Relaxed structures from a DFT study of H2 adsorbed on Ru(0001) precovered with 1.9 acac per nm²

They can include metastable forms and reference structures, such as a clean host or a free molecule. Learned potentials proposed many of the starting structures, and made any amorphous part.

A slab (C15H23O6Ru100), relaxed in rev-vdW-DF2 with the first 50 atoms held:
144
Lattice="13.5531 0 0 -6.7765 11.7373 0 0 0 25" pbc="T T F"
Ru 0 1.565 6
Ru 2.711 1.565 6
Ru 5.421 1.565 6
Ru 8.132 1.565 6
Ru 10.842 1.565 6
Ru -1.355 3.912 6
Ru 1.355 3.912 6
Ru 4.066 3.912 6
Ru 6.777 3.912 6
Ru 9.487 3.912 6
Ru -2.711 6.26 6
Ru 0 6.26 6
Ru 2.711 6.26 6
Ru 5.421 6.26 6
Ru 8.132 6.26 6
Ru -4.066 8.607 6
Ru -1.355 8.607 6
Ru 1.355 8.607 6
Ru 4.066 8.607 6
Ru 6.776 8.607 6
Ru -5.421 10.955 6
Ru -2.711 10.955 6
Ru 0 10.955 6
Ru 2.711 10.955 6
Ru 5.421 10.955 6
Ru 1.355 0.782 8.138
Ru 4.066 0.782 8.138
Ru 6.777 0.782 8.138
Ru 9.487 0.782 8.138
Ru 12.198 0.782 8.138
Ru 0 3.13 8.138
Ru 2.711 3.13 8.138
Ru 5.421 3.13 8.138
Ru 8.132 3.13 8.138
Ru 10.843 3.13 8.138
Ru -1.355 5.477 8.138
Ru 1.355 5.477 8.138
Ru 4.066 5.477 8.138
Ru 6.777 5.477 8.138
Ru 9.487 5.477 8.138
Ru -2.711 7.825 8.138
Ru 0 7.825 8.138
Ru 2.711 7.825 8.138
Ru 5.421 7.825 8.138
Ru 8.132 7.825 8.138
Ru -4.066 10.172 8.138
Ru -1.355 10.172 8.138
Ru 1.355 10.172 8.138
Ru 4.066 10.172 8.138
Ru 6.777 10.172 8.138
Ru 10.845 1.556 10.247
Ru 1.35 3.917 10.247
Ru -5.415 10.959 10.247
Ru 0 1.565 10.252
Ru 2.721 1.569 10.261
Ru 5.428 1.557 10.286
Ru 8.142 1.561 10.268
Ru -1.363 3.918 10.262
Ru 4.052 3.921 10.267
Ru 6.775 3.893 10.285
Ru 9.487 3.894 10.268
Ru -2.705 6.267 10.286
Ru 0.005 6.269 10.274
Ru 2.702 6.255 10.268
Ru 5.404 6.273 10.285
Ru 8.152 6.267 10.286
Ru -4.064 8.615 10.269
Ru -1.361 8.608 10.286
Ru 1.356 8.6 10.286
Ru 4.056 8.607 10.286
Ru 6.79 8.615 10.266
Ru -2.706 10.946 10.275
Ru 5.419 10.944 10.261
Ru 0.005 10.96 10.285
Ru 2.702 10.957 10.275
Ru 1.35 0.819 12.31
Ru 4.059 0.756 12.323
Ru 12.235 0.77 12.311
Ru -0.025 3.104 12.311
Ru 5.354 3.175 12.334
Ru 9.487 5.395 12.338
Ru -1.328 5.479 12.324
Ru 6.779 5.476 12.283
Ru -0.051 7.846 12.337
Ru 5.496 7.863 12.335
Ru 1.367 10.116 12.336
Ru -1.308 10.207 12.336
Ru 4.052 10.191 12.323
Ru 9.536 0.729 12.409
Ru 6.76 0.805 12.376
Ru 2.668 3.098 12.398
Ru 10.897 3.104 12.4
Ru 1.291 5.467 12.407
Ru 4.124 5.504 12.446
Ru -2.721 7.795 12.373
Ru 2.74 7.825 12.373
Ru 8.132 7.763 12.444
Ru -4.045 10.235 12.405
Ru 6.772 10.223 12.397
Ru 8.077 3.164 12.452
O 7.594 1.834 14.06
O 4.619 4.195 14.081
O 8.966 4.247 14.08
O 3.222 6.594 14.062
O -4.026 8.002 14.062
O 6.749 7.983 14.081
C 8.807 1.217 14.369
C 10.111 3.506 14.373
C 3.404 3.577 14.371
C 2.081 5.855 14.37
C 6.819 9.343 14.374
C -4.1 9.359 14.369
C 10 2.055 14.457
C 2.205 4.403 14.457
C -5.423 9.971 14.463
H 10.833 1.58 14.982
H 4.331 1.743 15.028
H 1.375 3.921 14.981
H -2.322 5.229 15.032
H -2.046 9.511 15.018
H 4.758 9.469 15.001
H -5.429 10.932 14.985
H 0.952 7.564 15.05
H 1.116 11.122 15.053
C 8.656 0.107 15.386
C 3.551 2.446 15.365
C 11.011 4.202 15.37
C 1.193 6.542 15.384
C -3.053 9.792 15.371
C 5.755 9.782 15.356
H 2.604 1.899 15.477
H -1.595 3.657 15.488
H 0.254 5.99 15.522
H -3.078 10.879 15.524
H 5.762 10.874 15.477
H 2.828 11.309 15.527
H 3.854 2.851 16.348
H 10.504 4.264 16.35
H -3.232 9.286 16.338
H 5.935 9.307 16.337
H 8.334 0.532 16.354
H 1.719 6.607 16.353
H -5.202 9.204 17.831
H 7.786 8.92 18.235
